Relaxed structures: HgGa4As4S

One point defect at a time was put into HgGa4As4S: Ga vacancy (site 3 of 4); As vacancy (site 4 of 4). The perfect cell has 30 atoms. Its lattice was held, and the atoms relaxed.

HgGa4As4S (Cm), relaxed in r2SCAN (VASP):
{"group": "Cm", "cell": {"a": 6.972, "b": 4.025, "c": 16.776, "beta": 97.96}, "sites": [["As", "2a", 0.0498, 0.5, 0.6497], ["As", "2a", 0.1513, 0, 0.4531], ["As", "2a", 0.2524, 0.5, 0.2565], ["As", "2a", 0.4479, 0.5, 0.8454], ["Ga", "2a", 0.0986, 0.5, 0.7977], ["Ga", "2a", 0.2002, 0, 0.6009], ["Ga", "2a", 0.3017, 0.5, 0.4042], ["Ga", "2a", 0.4032, 0, 0.2087], ["Hg", "2a", 0.4997, 0.5, 0.9988], ["S", "2a", 0.3572, 0, 0.0712]]}

HgGa4As4S (Cm), relaxed in PBEsol (VASP):
{"group": "Cm", "cell": {"a": 6.964, "b": 4.02, "c": 16.702, "beta": 97.99}, "sites": [["As", "2a", 0.0516, 0, 0.1536], ["As", "2a", 0.248, 0, 0.7444], ["As", "2a", 0.3486, 0.5, 0.5472], ["As", "2a", 0.4501, 0, 0.35], ["Ga", "2a", 0.0973, 0.5, 0.7923], ["Ga", "2a", 0.1982, 0, 0.596], ["Ga", "2a", 0.2997, 0.5, 0.3989], ["Ga", "2a", 0.4009, 0, 0.2014], ["Hg", "2a", 0.4999, 0.5, 0.9997], ["S", "2a", 0.1435, 0.5, 0.9304]]}

A neutral Ga vacancy (site 3 of 4) in HgGa4As4S (Cm), 30-atom cell, relaxed in r2SCAN (VASP):
29
Lattice="-6.0376 -3.4858 0 6.0376 -3.4858 0 2.0125 1.1619 16.6145" pbc="T T T"
Hg 2.177 -3.578 0.084
Hg -2.01 -3.298 0.084
Hg -0.161 -0.093 0.075
S 0.004 -4.648 1.155
S 2.014 -1.159 1.155
S -2.005 -1.158 1.437
Ga -0.002 -4.657 3.449
Ga 2.003 -1.159 3.449
As 4.018 -2.497 4.173
As -3.871 -2.235 4.174
As -0.153 -2.244 4.173
Ga -4.033 -2.329 6.618
Ga -0.017 -2.326 6.621
Ga 4.015 -2.337 6.621
As -2.023 -3.489 7.49
As 2.005 -3.493 7.49
As -0.012 -0.007 7.495
Ga -2.011 -3.49 9.955
Ga 2.01 -3.482 9.955
Ga 0.005 0.003 9.961
As 0.002 -4.644 10.803
As -2.013 -1.162 10.792
As 2.017 -1.162 10.803
Ga 0.009 -4.646 13.286
Ga -1.999 -1.154 13.281
Ga 2.018 -1.155 13.286
As -4.016 -2.319 14.102
As 0.008 -2.317 14.106
As 4.035 -2.321 14.106

A neutral Ga vacancy (site 3 of 4) in HgGa4As4S (Cm), 30-atom cell, relaxed in PBEsol (VASP):
29
Lattice="-6.0306 -3.4818 0 6.0306 -3.4818 0 2.0102 1.1606 16.5398" pbc="T T T"
Hg 2.174 -3.578 0.123
Hg -2.012 -3.291 0.123
Hg -0.163 -0.094 0.122
S 0 -4.642 1.128
S 2.011 -1.161 1.128
S -2.007 -1.159 1.48
Ga 0.001 -4.643 3.431
Ga 2.01 -1.16 3.431
As 4.02 -2.552 4.108
As -3.818 -2.204 4.107
As -0.2 -2.206 4.108
Ga -4.017 -2.319 6.558
Ga -0.011 -2.317 6.561
Ga 4.019 -2.333 6.561
As -2.013 -3.483 7.437
As 2.008 -3.484 7.437
As -0.002 -0.001 7.444
Ga -2.01 -3.489 9.906
Ga 2.004 -3.478 9.906
Ga 0.007 0.004 9.914
As -2.013 -1.162 10.747
As 0 -4.639 10.762
As 2.014 -1.162 10.762
Ga 0.001 -4.644 13.246
Ga -2.006 -1.158 13.237
Ga 2.01 -1.159 13.246
As -4.021 -2.322 14.072
As 0 -2.315 14.072
As 4.026 -2.324 14.072

A neutral As vacancy (site 4 of 4) in HgGa4As4S (Cm), 30-atom cell, relaxed in r2SCAN (VASP):
29
Lattice="-6.0376 -3.4858 0 6.0376 -3.4858 0 2.0125 1.1619 16.6145" pbc="T T T"
S 0.018 -4.657 1.246
S 4.026 -4.628 1.246
S 2.018 -1.159 1.167
Ga 2.122 -1.099 3.453
Ga 0.066 -4.67 3.556
Ga 4.038 -4.579 3.556
As 0.06 -2.289 4.214
As -3.934 -2.326 4.426
As 4.069 -2.244 4.426
Ga 0.362 -2.115 6.59
Ga -3.744 -2.491 6.974
Ga 4.021 -1.997 6.974
As 2.083 -3.526 7.552
As 6.038 -3.404 7.552
Ga -2.195 -3.591 9.59
Ga 1.9 -3.536 9.984
Ga -0.1 -0.072 9.984
As -0.163 -4.677 10.681
As -2.12 -1.288 10.681
As 1.934 -1.207 10.745
Ga -0.095 -4.662 13.175
Ga -2.072 -1.238 13.175
Ga 1.976 -1.183 13.218
As 1.936 -5.828 14.006
As 3.971 -2.381 14.006
As -0.043 -2.349 14.022
Hg 1.981 -5.784 16.576
Hg 4.031 -2.364 16.576
Hg 0.017 -2.314 16.599

A neutral As vacancy (site 4 of 4) in HgGa4As4S (Cm), 30-atom cell, relaxed in PBEsol (VASP):
29
Lattice="-6.0306 -3.4818 0 6.0306 -3.4818 0 2.0102 1.1606 16.5398" pbc="T T T"
Hg -1.994 -3.472 0.012
S 2.012 -1.16 1.134
S 0.014 -4.654 1.217
S 4.017 -4.624 1.217
Ga 2.123 -1.096 3.425
Ga 0.064 -4.669 3.531
Ga 4.03 -4.574 3.531
As 0.061 -2.286 4.176
As -3.929 -2.325 4.411
As 4.063 -2.241 4.411
Ga 0.36 -2.113 6.561
Ga -3.705 -2.512 6.958
Ga 4.012 -1.953 6.958
As 2.099 -3.53 7.509
As 6.033 -3.381 7.509
Ga -2.2 -3.591 9.511
Ga 1.891 -3.539 9.94
Ga -0.109 -0.075 9.94
As -0.178 -4.671 10.629
As -2.124 -1.3 10.629
As 1.931 -1.206 10.692
Ga -0.097 -4.651 13.124
Ga -2.066 -1.241 13.124
Ga 1.983 -1.176 13.167
As 1.933 -5.817 13.958
As 3.969 -2.381 13.958
As -0.036 -2.342 13.976
Hg 1.976 -5.782 16.526
Hg 4.021 -2.361 16.526
